Relaxed structures from a DFT study of N at the Σ9 (114)[1-10] symmetric tilt grain boundary in fcc Rh

They can include metastable forms and reference structures, such as a clean host or a free molecule. Learned potentials proposed many of the starting structures, and made any amorphous part.

A periodic cell (NRh216), relaxed in r2SCAN with the first 32 atoms held:
217
Lattice="10.7498 0 0 5.3749 11.4019 0 0 0 24.5042" pbc="T T T"
Rh 3.359 2.843 0.064
Rh 6.047 2.843 0.064
Rh 8.734 2.843 0.064
Rh 11.422 2.843 0.064
Rh 6.047 10.683 0.658
Rh 8.734 10.683 0.658
Rh 11.422 10.683 0.658
Rh 14.109 10.683 0.658
Rh 3.359 6.33 1.08
Rh 6.047 6.33 1.08
Rh 8.734 6.33 1.08
Rh 11.422 6.33 1.08
Rh 2.016 1.375 1.727
Rh 4.703 1.375 1.727
Rh 7.39 1.375 1.727
Rh 10.078 1.375 1.727
Rh 3.359 7.076 22.777
Rh 6.047 7.076 22.777
Rh 8.734 7.076 22.777
Rh 11.422 7.076 22.777
Rh 2.016 0.629 23.424
Rh 4.703 0.629 23.424
Rh 7.39 0.629 23.424
Rh 10.078 0.629 23.424
Rh 4.703 4.982 23.847
Rh 7.39 4.982 23.847
Rh 10.078 4.982 23.847
Rh 12.766 4.982 23.847
Rh 4.703 8.544 24.44
Rh 7.39 8.544 24.44
Rh 10.078 8.544 24.44
Rh 12.766 8.544 24.44
Rh 2.015 4.125 2.216
Rh 4.703 4.121 2.221
Rh 7.389 4.121 2.222
Rh 10.077 4.125 2.216
Rh 6.046 8.625 2.236
Rh 8.733 8.624 2.238
Rh 11.421 8.625 2.24
Rh 14.108 8.624 2.238
Rh 6.047 11.06 3.189
Rh 8.743 11.057 3.185
Rh 11.421 11.063 3.199
Rh 14.1 11.057 3.185
Rh 4.704 6.623 3.37
Rh 7.39 6.623 3.37
Rh 10.077 6.624 3.372
Rh 12.766 6.625 3.372
Rh 3.363 2.264 3.836
Rh 6.047 2.264 3.836
Rh 8.73 2.264 3.836
Rh 11.422 2.265 3.834
Rh 4.704 9.166 4.437
Rh 7.389 9.166 4.437
Rh 10.078 9.167 4.445
Rh 12.765 9.168 4.445
Rh 3.362 4.729 4.643
Rh 6.046 4.721 4.638
Rh 8.73 4.729 4.643
Rh 11.421 4.729 4.642
Rh 2.028 0.37 5.3
Rh 4.706 0.37 5.324
Rh 7.388 0.37 5.324
Rh 10.066 0.37 5.301
Rh 6.047 7.219 5.624
Rh 8.727 7.238 5.619
Rh 11.422 7.234 5.622
Rh 14.117 7.238 5.619
Rh 4.71 2.847 6.114
Rh 7.384 2.847 6.114
Rh 2.042 2.86 6.083
Rh 10.051 2.86 6.083
Rh 6.047 9.859 6.617
Rh 8.729 9.873 6.633
Rh 11.421 9.874 6.635
Rh 14.114 9.874 6.632
Rh 4.704 5.323 6.914
Rh 7.39 5.322 6.914
Rh 10.069 5.344 6.899
Rh 12.775 5.344 6.9
Rh 0.673 0.898 7.506
Rh 3.372 0.964 7.584
Rh 6.048 0.965 7.606
Rh 8.723 0.964 7.584
Rh 4.705 7.926 7.814
Rh 7.389 7.926 7.814
Rh 10.075 7.935 7.813
Rh 12.768 7.935 7.813
Rh 11.422 3.535 8.328
Rh 3.374 3.433 8.387
Rh 6.047 3.423 8.399
Rh 8.72 3.433 8.387
Rh 7.399 10.451 8.908
Rh 10.073 10.475 8.898
Rh 12.769 10.475 8.899
Rh 15.444 10.451 8.908
Rh 3.357 6.026 9.048
Rh 6.047 6.019 9.049
Rh 8.736 6.026 9.048
Rh 11.421 6.04 9.048
N 11.422 1.832 9.167
Rh 4.734 1.576 10.018
Rh 7.362 1.575 10.018
Rh 6.048 8.444 10.022
Rh 8.739 8.452 10.025
Rh 11.423 8.471 10.025
Rh 14.106 8.452 10.025
Rh 2.139 1.504 10.298
Rh 9.957 1.504 10.298
Rh 4.7 4.303 10.517
Rh 7.394 4.303 10.517
Rh 10.072 4.322 10.539
Rh 12.772 4.322 10.539
Rh 8.752 10.7 11.237
Rh 14.091 10.7 11.237
Rh 11.421 10.759 11.195
Rh 6.047 10.677 11.252
Rh 3.36 6.392 11.591
Rh 6.046 6.389 11.588
Rh 8.732 6.392 11.59
Rh 11.421 6.402 11.588
Rh 6.046 2.884 12.217
Rh 3.369 2.907 12.257
Rh 8.723 2.906 12.256
Rh 11.421 2.917 12.265
Rh 4.699 8.517 12.347
Rh 7.392 8.518 12.347
Rh 10.082 8.523 12.347
Rh 12.759 8.523 12.347
Rh 2.014 0.731 12.939
Rh 4.706 0.74 12.913
Rh 7.385 0.74 12.913
Rh 10.078 0.731 12.939
Rh 4.707 5.102 13.368
Rh 7.386 5.102 13.367
Rh 10.076 5.1 13.368
Rh 12.766 5.1 13.368
Rh 6.046 10.03 13.993
Rh 8.735 10.034 13.985
Rh 11.421 10.037 13.977
Rh 14.107 10.035 13.985
Rh 2.018 2.789 14.533
Rh 4.709 2.791 14.519
Rh 7.384 2.791 14.519
Rh 10.075 2.79 14.533
Rh 6.047 7.293 14.516
Rh 8.734 7.288 14.504
Rh 11.422 7.29 14.513
Rh 14.11 7.288 14.504
Rh 2.016 0.348 15.471
Rh 4.703 0.349 15.456
Rh 7.389 0.349 15.456
Rh 10.076 0.348 15.471
Rh 3.359 4.79 15.653
Rh 6.047 4.79 15.652
Rh 8.734 4.79 15.652
Rh 11.421 4.793 15.653
Rh 4.703 9.146 16.109
Rh 7.392 9.146 16.109
Rh 10.079 9.145 16.104
Rh 12.765 9.146 16.104
Rh 3.362 2.24 16.718
Rh 6.046 2.24 16.718
Rh 8.731 2.24 16.718
Rh 11.421 2.241 16.719
Rh 4.702 6.687 16.92
Rh 7.39 6.687 16.92
Rh 10.076 6.687 16.922
Rh 12.765 6.687 16.922
Rh 6.046 11.027 17.594
Rh 8.737 11.028 17.591
Rh 11.421 11.03 17.588
Rh 14.104 11.028 17.591
Rh 2.016 4.184 17.896
Rh 4.703 4.184 17.896
Rh 7.39 4.184 17.896
Rh 10.077 4.184 17.896
Rh 6.046 8.558 18.391
Rh 8.735 8.558 18.388
Rh 11.421 8.558 18.388
Rh 14.108 8.558 18.389
Rh 2.016 1.525 18.893
Rh 4.703 1.524 18.894
Rh 7.389 1.524 18.894
Rh 10.076 1.524 18.893
Rh 3.359 6.086 19.189
Rh 6.047 6.086 19.189
Rh 8.734 6.086 19.189
Rh 11.421 6.085 19.189
Rh 7.391 10.429 19.864
Rh 10.079 10.429 19.862
Rh 12.765 10.429 19.862
Rh 15.452 10.429 19.864
Rh 3.359 3.465 20.071
Rh 6.046 3.466 20.071
Rh 8.733 3.466 20.071
Rh 11.421 3.466 20.07
Rh 4.701 7.972 20.667
Rh 7.389 7.972 20.667
Rh 10.077 7.972 20.667
Rh 12.764 7.972 20.667
Rh 0.671 0.922 21.139
Rh 3.359 0.921 21.139
Rh 6.046 0.92 21.141
Rh 8.733 0.921 21.139
Rh 4.702 5.362 21.313
Rh 7.39 5.362 21.313
Rh 10.078 5.362 21.313
Rh 12.765 5.361 21.313
Rh 2.015 2.924 22.27
Rh 4.702 2.924 22.27
Rh 7.39 2.924 22.27
Rh 10.077 2.924 22.27
Rh 6.045 9.824 22.286
Rh 8.733 9.824 22.288
Rh 11.42 9.824 22.287
Rh 14.108 9.824 22.288

A periodic cell (NRh216), relaxed in r2SCAN with the first 32 atoms held:
217
Lattice="10.7498 0 0 5.3749 11.4019 0 0 0 24.5042" pbc="T T T"
Rh 3.359 2.843 0.064
Rh 6.047 2.843 0.064
Rh 8.734 2.843 0.064
Rh 11.422 2.843 0.064
Rh 6.047 10.683 0.658
Rh 8.734 10.683 0.658
Rh 11.422 10.683 0.658
Rh 14.109 10.683 0.658
Rh 3.359 6.33 1.08
Rh 6.047 6.33 1.08
Rh 8.734 6.33 1.08
Rh 11.422 6.33 1.08
Rh 2.016 1.375 1.727
Rh 4.703 1.375 1.727
Rh 7.39 1.375 1.727
Rh 10.078 1.375 1.727
Rh 3.359 7.076 22.777
Rh 6.047 7.076 22.777
Rh 8.734 7.076 22.777
Rh 11.422 7.076 22.777
Rh 2.016 0.629 23.424
Rh 4.703 0.629 23.424
Rh 7.39 0.629 23.424
Rh 10.078 0.629 23.424
Rh 4.703 4.982 23.847
Rh 7.39 4.982 23.847
Rh 10.078 4.982 23.847
Rh 12.766 4.982 23.847
Rh 4.703 8.544 24.44
Rh 7.39 8.544 24.44
Rh 10.078 8.544 24.44
Rh 12.766 8.544 24.44
Rh 2.014 4.124 2.22
Rh 4.702 4.123 2.224
Rh 7.39 4.124 2.224
Rh 10.077 4.123 2.22
Rh 6.046 8.625 2.236
Rh 8.735 8.624 2.237
Rh 11.421 8.623 2.236
Rh 14.107 8.624 2.237
Rh 6.047 11.063 3.195
Rh 8.736 11.061 3.195
Rh 11.422 11.059 3.194
Rh 14.107 11.062 3.194
Rh 4.703 6.625 3.371
Rh 7.391 6.625 3.371
Rh 10.078 6.623 3.372
Rh 12.765 6.623 3.373
Rh 3.36 2.268 3.834
Rh 6.046 2.266 3.838
Rh 8.734 2.268 3.834
Rh 11.422 2.268 3.836
Rh 4.699 9.164 4.432
Rh 7.394 9.164 4.432
Rh 10.08 9.162 4.441
Rh 12.763 9.162 4.441
Rh 3.359 4.725 4.643
Rh 6.046 4.726 4.642
Rh 8.733 4.725 4.643
Rh 11.421 4.726 4.642
Rh 2.021 0.373 5.32
Rh 4.708 0.371 5.318
Rh 7.385 0.371 5.318
Rh 10.072 0.373 5.32
Rh 6.047 7.225 5.624
Rh 8.735 7.225 5.625
Rh 11.422 7.227 5.628
Rh 14.109 7.225 5.625
Rh 4.707 2.847 6.113
Rh 7.387 2.847 6.112
Rh 2.02 2.85 6.114
Rh 10.074 2.851 6.115
Rh 6.047 9.848 6.589
Rh 8.735 9.873 6.621
Rh 11.421 9.869 6.628
Rh 14.108 9.873 6.621
Rh 4.704 5.318 6.914
Rh 7.39 5.319 6.913
Rh 10.076 5.328 6.912
Rh 12.767 5.328 6.912
Rh 0.672 1.002 7.551
Rh 3.393 0.979 7.569
Rh 6.047 0.964 7.598
Rh 8.701 0.979 7.569
Rh 4.705 7.932 7.816
Rh 7.389 7.932 7.816
Rh 10.077 7.937 7.815
Rh 12.767 7.937 7.815
Rh 3.365 3.438 8.384
Rh 6.047 3.421 8.398
Rh 8.729 3.438 8.385
Rh 11.422 3.495 8.368
Rh 7.435 10.434 8.87
Rh 15.409 10.434 8.871
Rh 10.08 10.478 8.891
Rh 12.763 10.478 8.891
Rh 3.361 6.031 9.047
Rh 6.047 6.012 9.042
Rh 8.732 6.031 9.047
Rh 11.422 6.052 9.051
N 0.672 0.382 9.595
Rh 4.713 1.567 10.04
Rh 7.382 1.567 10.043
Rh 6.047 8.397 10.036
Rh 8.736 8.459 10.031
Rh 11.422 8.476 10.03
Rh 14.108 8.459 10.031
Rh 2.083 1.684 10.075
Rh 10.012 1.684 10.073
Rh 4.703 4.306 10.513
Rh 7.391 4.305 10.513
Rh 10.08 4.333 10.522
Rh 12.764 4.333 10.522
Rh 8.766 10.726 11.236
Rh 14.077 10.726 11.236
Rh 11.421 10.781 11.184
Rh 6.047 10.656 11.286
Rh 3.358 6.393 11.589
Rh 6.046 6.378 11.595
Rh 8.735 6.393 11.589
Rh 11.421 6.41 11.596
Rh 3.357 2.891 12.223
Rh 6.046 2.88 12.21
Rh 8.735 2.89 12.222
Rh 11.421 2.903 12.237
Rh 10.076 8.533 12.342
Rh 12.765 8.533 12.342
Rh 4.701 8.51 12.359
Rh 7.391 8.51 12.359
Rh 2.02 0.74 12.923
Rh 4.705 0.744 12.919
Rh 7.387 0.743 12.919
Rh 10.072 0.74 12.922
Rh 4.703 5.09 13.362
Rh 7.39 5.09 13.362
Rh 10.077 5.095 13.36
Rh 12.766 5.096 13.36
Rh 6.046 10.034 13.99
Rh 8.736 10.038 13.98
Rh 11.421 10.038 13.976
Rh 14.106 10.037 13.98
Rh 2.018 2.79 14.515
Rh 4.707 2.79 14.514
Rh 7.387 2.79 14.514
Rh 10.075 2.79 14.515
Rh 6.047 7.283 14.517
Rh 8.733 7.288 14.51
Rh 11.422 7.285 14.491
Rh 14.11 7.289 14.509
Rh 2.015 0.347 15.459
Rh 4.704 0.349 15.457
Rh 7.389 0.349 15.456
Rh 10.078 0.347 15.459
Rh 3.358 4.788 15.648
Rh 8.735 4.789 15.648
Rh 11.422 4.788 15.648
Rh 6.047 4.786 15.65
Rh 4.702 9.145 16.107
Rh 7.393 9.145 16.107
Rh 10.08 9.145 16.101
Rh 12.765 9.145 16.102
Rh 3.36 2.241 16.71
Rh 6.047 2.24 16.713
Rh 8.733 2.241 16.71
Rh 11.421 2.242 16.71
Rh 4.702 6.686 16.918
Rh 7.389 6.686 16.918
Rh 10.077 6.686 16.916
Rh 12.764 6.686 16.916
Rh 6.046 11.029 17.587
Rh 8.734 11.03 17.586
Rh 11.421 11.029 17.586
Rh 14.108 11.03 17.586
Rh 2.015 4.183 17.893
Rh 4.703 4.183 17.893
Rh 7.391 4.183 17.893
Rh 10.078 4.183 17.892
Rh 6.046 8.558 18.387
Rh 8.735 8.559 18.386
Rh 11.421 8.557 18.385
Rh 14.107 8.558 18.386
Rh 2.015 1.525 18.888
Rh 4.703 1.525 18.889
Rh 7.389 1.525 18.889
Rh 10.077 1.525 18.888
Rh 3.359 6.086 19.187
Rh 6.047 6.086 19.187
Rh 8.735 6.086 19.187
Rh 11.422 6.085 19.187
Rh 7.391 10.429 19.86
Rh 10.078 10.429 19.86
Rh 12.766 10.429 19.86
Rh 15.453 10.429 19.86
Rh 3.358 3.466 20.069
Rh 6.046 3.466 20.069
Rh 8.734 3.466 20.069
Rh 11.421 3.466 20.068
Rh 4.701 7.972 20.665
Rh 7.389 7.972 20.665
Rh 10.076 7.971 20.665
Rh 12.764 7.972 20.665
Rh 0.671 0.921 21.136
Rh 3.358 0.921 21.136
Rh 6.046 0.921 21.137
Rh 8.734 0.921 21.137
Rh 4.702 5.362 21.311
Rh 7.39 5.362 21.312
Rh 10.077 5.361 21.312
Rh 12.765 5.361 21.312
Rh 2.015 2.923 22.269
Rh 4.702 2.924 22.268
Rh 7.39 2.924 22.268
Rh 10.077 2.923 22.269
Rh 6.045 9.824 22.286
Rh 8.733 9.824 22.286
Rh 11.42 9.823 22.284
Rh 14.108 9.824 22.285

A periodic cell (NRh216), relaxed in r2SCAN with the first 32 atoms held:
217
Lattice="10.7498 0 0 5.3749 11.4019 0 0 0 24.5042" pbc="T T T"
Rh 3.359 2.843 0.064
Rh 6.047 2.843 0.064
Rh 8.734 2.843 0.064
Rh 11.422 2.843 0.064
Rh 6.047 10.683 0.658
Rh 8.734 10.683 0.658
Rh 11.422 10.683 0.658
Rh 14.109 10.683 0.658
Rh 3.359 6.33 1.08
Rh 6.047 6.33 1.08
Rh 8.734 6.33 1.08
Rh 11.422 6.33 1.08
Rh 2.016 1.375 1.727
Rh 4.703 1.375 1.727
Rh 7.39 1.375 1.727
Rh 10.078 1.375 1.727
Rh 3.359 7.076 22.777
Rh 6.047 7.076 22.777
Rh 8.734 7.076 22.777
Rh 11.422 7.076 22.777
Rh 2.016 0.629 23.424
Rh 4.703 0.629 23.424
Rh 7.39 0.629 23.424
Rh 10.078 0.629 23.424
Rh 4.703 4.982 23.847
Rh 7.39 4.982 23.847
Rh 10.078 4.982 23.847
Rh 12.766 4.982 23.847
Rh 4.703 8.544 24.44
Rh 7.39 8.544 24.44
Rh 10.078 8.544 24.44
Rh 12.766 8.544 24.44
Rh 2.015 4.127 2.22
Rh 4.702 4.127 2.221
Rh 7.39 4.127 2.221
Rh 10.077 4.127 2.22
Rh 6.046 8.628 2.236
Rh 8.734 8.627 2.237
Rh 11.42 8.625 2.237
Rh 14.107 8.627 2.237
Rh 6.047 11.067 3.192
Rh 8.738 11.065 3.19
Rh 11.422 11.06 3.185
Rh 14.106 11.065 3.19
Rh 4.702 6.63 3.37
Rh 7.391 6.63 3.371
Rh 10.079 6.629 3.372
Rh 12.764 6.629 3.372
Rh 3.36 2.274 3.833
Rh 6.047 2.272 3.835
Rh 8.733 2.274 3.833
Rh 11.422 2.275 3.833
Rh 4.702 9.174 4.436
Rh 7.39 9.174 4.436
Rh 10.077 9.172 4.441
Rh 12.765 9.172 4.44
Rh 3.36 4.734 4.643
Rh 6.046 4.734 4.641
Rh 8.733 4.734 4.643
Rh 11.421 4.735 4.644
Rh 2.02 0.382 5.312
Rh 4.712 0.381 5.308
Rh 7.381 0.381 5.308
Rh 10.074 0.382 5.312
Rh 6.047 7.245 5.619
Rh 8.734 7.237 5.623
Rh 11.422 7.237 5.627
Rh 14.109 7.238 5.623
Rh 2.017 2.862 6.106
Rh 4.706 2.861 6.107
Rh 7.387 2.862 6.106
Rh 10.076 2.862 6.106
Rh 6.047 9.881 6.619
Rh 8.736 9.883 6.62
Rh 11.421 9.881 6.623
Rh 14.107 9.883 6.619
Rh 4.709 5.344 6.908
Rh 7.384 5.344 6.908
Rh 10.074 5.34 6.914
Rh 12.769 5.34 6.914
Rh 0.672 0.975 7.549
Rh 3.376 0.984 7.56
Rh 6.047 0.981 7.586
Rh 8.718 0.983 7.559
Rh 4.704 7.942 7.813
Rh 7.389 7.941 7.813
Rh 10.078 7.945 7.813
Rh 12.766 7.945 7.813
Rh 3.376 3.465 8.365
Rh 6.047 3.453 8.386
Rh 8.716 3.467 8.364
Rh 11.421 3.483 8.36
Rh 7.392 10.477 8.868
Rh 10.076 10.491 8.877
Rh 12.768 10.491 8.877
Rh 15.451 10.477 8.868
Rh 3.362 6.045 9.053
Rh 6.047 6.04 9.052
Rh 8.73 6.045 9.053
Rh 11.421 6.051 9.058
Rh 2.136 1.634 9.853
Rh 9.956 1.635 9.85
Rh 4.725 1.587 10.018
Rh 7.369 1.587 10.021
Rh 6.047 8.478 10.016
Rh 8.731 8.486 10.019
Rh 11.422 8.488 10.02
Rh 14.114 8.486 10.019
Rh 4.701 4.319 10.52
Rh 7.392 4.319 10.52
Rh 10.077 4.337 10.525
Rh 12.767 4.337 10.526
N 0.669 1.276 11.006
Rh 8.753 10.772 11.183
Rh 11.422 10.789 11.171
Rh 14.091 10.773 11.182
Rh 6.048 10.709 11.289
Rh 3.359 6.415 11.598
Rh 6.046 6.405 11.594
Rh 8.733 6.415 11.598
Rh 11.421 6.416 11.602
Rh 11.421 2.815 12.243
Rh 3.375 2.861 12.205
Rh 6.046 2.852 12.192
Rh 8.717 2.862 12.205
Rh 4.698 8.537 12.337
Rh 7.395 8.536 12.337
Rh 10.079 8.553 12.325
Rh 12.763 8.553 12.325
Rh 4.71 0.712 12.93
Rh 7.383 0.712 12.93
Rh 2.064 0.686 13.008
Rh 10.03 0.686 13.007
Rh 4.703 5.073 13.343
Rh 7.391 5.073 13.343
Rh 10.077 5.063 13.334
Rh 12.766 5.063 13.334
Rh 6.047 9.993 14.025
Rh 8.74 10.004 14.004
Rh 11.421 10.015 13.994
Rh 14.103 10.004 14.004
Rh 2.027 2.778 14.527
Rh 4.706 2.774 14.506
Rh 7.387 2.774 14.506
Rh 10.067 2.778 14.527
Rh 6.047 7.26 14.479
Rh 8.734 7.281 14.514
Rh 11.422 7.259 14.466
Rh 14.111 7.282 14.513
Rh 2.018 0.322 15.497
Rh 4.706 0.331 15.467
Rh 7.388 0.331 15.467
Rh 10.076 0.323 15.496
Rh 3.359 4.78 15.635
Rh 6.047 4.774 15.637
Rh 8.735 4.779 15.635
Rh 11.422 4.776 15.633
Rh 4.701 9.123 16.125
Rh 7.394 9.123 16.125
Rh 10.082 9.127 16.113
Rh 12.763 9.127 16.113
Rh 3.364 2.232 16.712
Rh 6.047 2.229 16.709
Rh 8.73 2.232 16.712
Rh 11.422 2.229 16.717
Rh 4.703 6.669 16.915
Rh 7.389 6.668 16.915
Rh 10.078 6.671 16.915
Rh 12.764 6.671 16.915
Rh 6.046 11.012 17.606
Rh 8.739 11.016 17.604
Rh 11.421 11.017 17.597
Rh 14.103 11.016 17.604
Rh 2.016 4.174 17.887
Rh 4.704 4.173 17.887
Rh 7.39 4.173 17.887
Rh 10.078 4.174 17.887
Rh 6.047 8.544 18.396
Rh 8.736 8.545 18.394
Rh 11.422 8.545 18.392
Rh 14.107 8.545 18.394
Rh 2.017 1.518 18.892
Rh 4.704 1.519 18.892
Rh 7.389 1.519 18.892
Rh 10.075 1.518 18.892
Rh 3.36 6.074 19.185
Rh 6.047 6.075 19.186
Rh 8.734 6.075 19.185
Rh 11.422 6.074 19.185
Rh 7.392 10.421 19.872
Rh 10.08 10.421 19.869
Rh 12.765 10.421 19.87
Rh 15.452 10.421 19.872
Rh 3.359 3.462 20.067
Rh 6.046 3.461 20.067
Rh 8.733 3.462 20.067
Rh 11.421 3.461 20.066
Rh 4.701 7.964 20.668
Rh 7.39 7.964 20.669
Rh 10.077 7.964 20.669
Rh 12.763 7.964 20.668
Rh 0.671 0.918 21.138
Rh 3.359 0.917 21.138
Rh 6.046 0.917 21.14
Rh 8.733 0.917 21.138
Rh 4.702 5.358 21.312
Rh 7.391 5.358 21.312
Rh 10.077 5.358 21.312
Rh 12.765 5.357 21.312
Rh 2.015 2.922 22.268
Rh 4.702 2.922 22.268
Rh 7.39 2.922 22.268
Rh 10.077 2.922 22.268
Rh 6.046 9.822 22.288
Rh 8.734 9.821 22.29
Rh 11.421 9.821 22.291
Rh 14.108 9.82 22.29

A periodic cell (NRh216), relaxed in r2SCAN with the first 32 atoms held:
217
Lattice="10.7498 0 0 5.3749 11.4019 0 0 0 24.5042" pbc="T T T"
Rh 3.359 2.843 0.064
Rh 6.047 2.843 0.064
Rh 8.734 2.843 0.064
Rh 11.422 2.843 0.064
Rh 6.047 10.683 0.658
Rh 8.734 10.683 0.658
Rh 11.422 10.683 0.658
Rh 14.109 10.683 0.658
Rh 3.359 6.33 1.08
Rh 6.047 6.33 1.08
Rh 8.734 6.33 1.08
Rh 11.422 6.33 1.08
Rh 2.016 1.375 1.727
Rh 4.703 1.375 1.727
Rh 7.39 1.375 1.727
Rh 10.078 1.375 1.727
Rh 3.359 7.076 22.777
Rh 6.047 7.076 22.777
Rh 8.734 7.076 22.777
Rh 11.422 7.076 22.777
Rh 2.016 0.629 23.424
Rh 4.703 0.629 23.424
Rh 7.39 0.629 23.424
Rh 10.078 0.629 23.424
Rh 4.703 4.982 23.847
Rh 7.39 4.982 23.847
Rh 10.078 4.982 23.847
Rh 12.766 4.982 23.847
Rh 4.703 8.544 24.44
Rh 7.39 8.544 24.44
Rh 10.078 8.544 24.44
Rh 12.766 8.544 24.44
Rh 2.014 4.124 2.22
Rh 4.702 4.122 2.224
Rh 7.39 4.122 2.224
Rh 10.077 4.123 2.221
Rh 6.046 8.624 2.237
Rh 8.734 8.623 2.237
Rh 11.42 8.624 2.237
Rh 14.107 8.623 2.237
Rh 6.047 11.061 3.192
Rh 8.739 11.06 3.193
Rh 11.422 11.059 3.193
Rh 14.105 11.06 3.193
Rh 4.703 6.623 3.371
Rh 7.39 6.623 3.372
Rh 10.079 6.622 3.372
Rh 12.765 6.622 3.372
Rh 3.359 2.266 3.838
Rh 6.047 2.264 3.837
Rh 8.735 2.266 3.837
Rh 11.422 2.269 3.834
Rh 4.701 9.163 4.436
Rh 7.392 9.163 4.436
Rh 10.079 9.163 4.441
Rh 12.764 9.164 4.441
Rh 3.359 4.725 4.642
Rh 6.046 4.723 4.643
Rh 8.734 4.725 4.641
Rh 11.421 4.726 4.645
Rh 2.019 0.372 5.313
Rh 4.706 0.372 5.323
Rh 7.388 0.372 5.323
Rh 10.074 0.372 5.313
Rh 6.047 7.223 5.623
Rh 8.735 7.222 5.624
Rh 11.422 7.226 5.625
Rh 14.109 7.222 5.624
Rh 2.022 2.847 6.115
Rh 4.708 2.846 6.108
Rh 7.386 2.845 6.109
Rh 10.071 2.847 6.115
Rh 6.047 9.862 6.609
Rh 8.737 9.87 6.621
Rh 11.421 9.876 6.629
Rh 14.106 9.87 6.62
Rh 4.705 5.321 6.915
Rh 7.388 5.321 6.915
Rh 10.076 5.326 6.918
Rh 12.767 5.326 6.918
Rh 0.672 0.938 7.543
Rh 3.364 0.967 7.58
Rh 6.047 0.969 7.598
Rh 8.731 0.966 7.58
Rh 4.704 7.932 7.809
Rh 7.39 7.932 7.809
Rh 10.075 7.939 7.808
Rh 12.768 7.939 7.808
Rh 11.422 3.445 8.34
Rh 3.4 3.435 8.371
Rh 6.047 3.429 8.401
Rh 8.694 3.435 8.372
Rh 7.389 10.447 8.868
Rh 15.454 10.447 8.868
Rh 10.078 10.481 8.885
Rh 12.765 10.481 8.885
Rh 3.359 6.037 9.052
Rh 6.047 6.032 9.051
Rh 8.734 6.037 9.052
Rh 11.421 6.067 9.05
Rh 2.092 1.45 9.999
Rh 10.004 1.451 9.998
Rh 4.718 1.582 10.04
Rh 7.378 1.582 10.04
Rh 6.048 8.455 10.016
Rh 8.737 8.467 10.018
Rh 11.422 8.483 10.016
Rh 14.108 8.467 10.017
N 11.423 2.772 10.299
Rh 4.707 4.323 10.525
Rh 7.387 4.323 10.525
Rh 2.064 4.356 10.53
Rh 10.03 4.357 10.531
Rh 6.047 10.721 11.213
Rh 8.736 10.746 11.196
Rh 14.107 10.746 11.196
Rh 11.422 10.767 11.185
Rh 3.365 6.417 11.606
Rh 6.046 6.413 11.598
Rh 8.726 6.417 11.605
Rh 11.421 6.431 11.601
Rh 3.389 2.878 12.233
Rh 6.046 2.868 12.205
Rh 8.702 2.877 12.233
Rh 11.421 2.981 12.309
Rh 4.706 8.554 12.332
Rh 7.386 8.554 12.332
Rh 10.076 8.551 12.328
Rh 12.765 8.552 12.328
Rh 2.009 0.742 12.909
Rh 4.701 0.726 12.912
Rh 7.391 0.726 12.912
Rh 10.082 0.742 12.909
Rh 4.705 5.092 13.356
Rh 7.388 5.092 13.356
Rh 10.071 5.126 13.382
Rh 12.771 5.126 13.383
Rh 6.046 10.044 13.983
Rh 8.732 10.039 13.983
Rh 11.42 10.038 13.979
Rh 14.109 10.039 13.983
Rh 2.027 2.795 14.528
Rh 4.706 2.787 14.513
Rh 7.387 2.787 14.513
Rh 10.066 2.795 14.527
Rh 6.047 7.297 14.495
Rh 8.731 7.292 14.494
Rh 11.422 7.3 14.506
Rh 14.112 7.293 14.494
Rh 4.702 0.348 15.456
Rh 7.39 0.348 15.456
Rh 2.016 0.356 15.455
Rh 10.077 0.356 15.455
Rh 6.046 4.791 15.645
Rh 3.363 4.792 15.651
Rh 8.73 4.792 15.651
Rh 11.421 4.79 15.654
Rh 7.39 9.15 16.103
Rh 10.077 9.145 16.101
Rh 12.767 9.145 16.101
Rh 4.704 9.15 16.103
Rh 3.367 2.24 16.719
Rh 6.047 2.243 16.709
Rh 8.726 2.24 16.719
Rh 11.421 2.243 16.714
Rh 4.703 6.69 16.916
Rh 7.388 6.689 16.916
Rh 10.075 6.687 16.918
Rh 12.765 6.687 16.918
Rh 6.046 11.033 17.586
Rh 8.733 11.031 17.587
Rh 11.421 11.03 17.586
Rh 14.108 11.031 17.587
Rh 2.018 4.183 17.894
Rh 4.705 4.186 17.894
Rh 7.388 4.186 17.894
Rh 10.076 4.183 17.894
Rh 6.046 8.562 18.385
Rh 8.733 8.56 18.385
Rh 11.421 8.558 18.385
Rh 14.109 8.56 18.384
Rh 2.015 1.527 18.889
Rh 4.703 1.525 18.892
Rh 7.389 1.524 18.892
Rh 10.076 1.527 18.89
Rh 3.36 6.087 19.186
Rh 6.047 6.088 19.186
Rh 8.733 6.087 19.186
Rh 11.421 6.086 19.186
Rh 7.39 10.431 19.859
Rh 10.078 10.429 19.859
Rh 12.766 10.429 19.859
Rh 15.453 10.431 19.859
Rh 3.36 3.466 20.069
Rh 6.046 3.466 20.071
Rh 8.733 3.467 20.069
Rh 11.421 3.466 20.069
Rh 4.701 7.973 20.665
Rh 7.389 7.973 20.665
Rh 10.076 7.972 20.665
Rh 12.764 7.972 20.665
Rh 0.671 0.922 21.138
Rh 3.359 0.921 21.138
Rh 6.046 0.92 21.137
Rh 8.733 0.921 21.138
Rh 4.703 5.363 21.312
Rh 7.389 5.363 21.311
Rh 10.077 5.362 21.311
Rh 12.764 5.362 21.311
Rh 2.015 2.924 22.268
Rh 4.702 2.924 22.269
Rh 7.39 2.924 22.269
Rh 10.077 2.924 22.269
Rh 6.046 9.824 22.285
Rh 8.733 9.823 22.285
Rh 11.42 9.824 22.285
Rh 14.108 9.824 22.285
